Relaxed structures from a DFT study of the gas-phase oxidative addition Rh(acac)(CO) + H2O → RhH(acac)(OH)(CO); acac: acetylacetonate

They can include metastable forms and fragments. Learned potentials proposed many of the starting structures.

A free molecule (6 C, 9 H, 4 O and 1 Rh atoms, singlet), relaxed in ωB97X-D3(BJ):
20
pbc="F F F"
Rh -0.571 1.776 0.619
C -1.365 -2.473 0.918
H -1.325 -2.571 2.014
H -0.899 -3.353 0.456
H -2.428 -2.428 0.633
C -0.694 -1.181 0.517
O -1.206 -0.138 1.027
C 0.417 -1.226 -0.352
H 0.728 -2.209 -0.706
C 1.185 -0.13 -0.766
C 2.39 -0.353 -1.645
H 2.263 0.219 -2.577
H 3.282 0.044 -1.137
H 2.546 -1.413 -1.883
O 0.979 1.095 -0.46
C -1.989 2.539 1.581
O -2.863 3.013 2.127
H -1.515 1.788 -0.54
O 0.18 3.551 0.413
H 0.886 3.451 -0.239

The reactants' complex (6 C, 9 H, 4 O and 1 Rh atoms, singlet), relaxed in ωB97X-D3(BJ):
20
pbc="F F F"
Rh -0.549 1.638 0.777
C 1.344 -0.438 -2.507
H 2.279 0.142 -2.53
H 1.569 -1.497 -2.686
H 0.702 -0.061 -3.319
C 0.653 -0.209 -1.184
O 0.366 1.01 -0.929
C 0.379 -1.297 -0.348
H 0.684 -2.282 -0.703
C -0.254 -1.247 0.916
C -0.469 -2.537 1.675
H -1.548 -2.675 1.846
H 0.011 -2.457 2.662
H -0.07 -3.411 1.143
O -0.681 -0.215 1.516
C -1.354 2.321 2.277
O -1.853 2.751 3.216
O -0.266 3.5 -0.241
H 0.175 3.136 -1.03
H -1.12 3.831 -0.55
